Computed properties of Ca3Ag2Sn2As4 (P-3m1)

Ca3Ag2Sn2As4 was derived from Ca3Ag2Sn2P4 (P-3m1; itself a constructed crystal) by replacing P by As.

We optimised the atoms and lattice with plane-wave r2SCAN+rVV10 in VASP, keeping the symmetry. We then ran the hybrid HSE06 (VASP) on the result. For comparison we relaxed it with rev-vdW-DF2 (VASP).

Computing times, on virtual CPUs of a shared Intel Xeon server
Method | k-points | One run
r2SCAN+rVV10 (VASP) | 9×9×2 | 4.3 min on 4 CPUs
rev-vdW-DF2 (VASP) | 9×9×2 | 2.4 min on 4 CPUs
TM (VASP) | 9×9×2 | 45 min on 2 CPUs
HSE06 (VASP) | 8×8×2 | 23 min on 16 CPUs
One run is the wall time to compute the 11-atom cell from scratch, at fixed geometry with those k-points, plus any analysis of its bands, orbitals and charges, which differs between methods. HSE06 (VASP) takes its exact exchange from every second k-point along each axis.

HSE06 tends to make a metal's bands too wide and its moments too large, so a GGA is often nearer to measurement. The density of states is a broadened average over interpolated bands, and can be 20% or more from the value at the Fermi level itself.

The crystal is trigonal (P-3m1). Its primitive cell in POSCAR format:
Ca3Ag2Sn2As4
1.0
4.3278 0 0
-2.1639 3.748 0
0 0 17.1125
As Ca Ag Sn
4 3 2 2
Direct
0.3333 0.6667 0.3332
0.6667 0.3333 0.6668
0.3333 0.6667 0.8865
0.6667 0.3333 0.1135
0 0 0
0 0 0.2313
0 0 0.7687
0.3333 0.6667 0.1188
0.6667 0.3333 0.8812
0.3333 0.6667 0.5854
0.6667 0.3333 0.4146

Property | Method and value
Formation energy (eV/atom) | r2SCAN+rVV10 gives −0.701, rev-vdW-DF2 gives −0.630
Volume per atom (Å³) | r2SCAN+rVV10 gives 25.23, rev-vdW-DF2 gives 25.34
Density of states within 0.4 eV of E_F (states/eV per atom) | r2SCAN+rVV10 gives 0.13, HSE06 gives 0.09, rev-vdW-DF2 gives 0.17

It has no band gap in r2SCAN+rVV10. It has none in HSE06 either.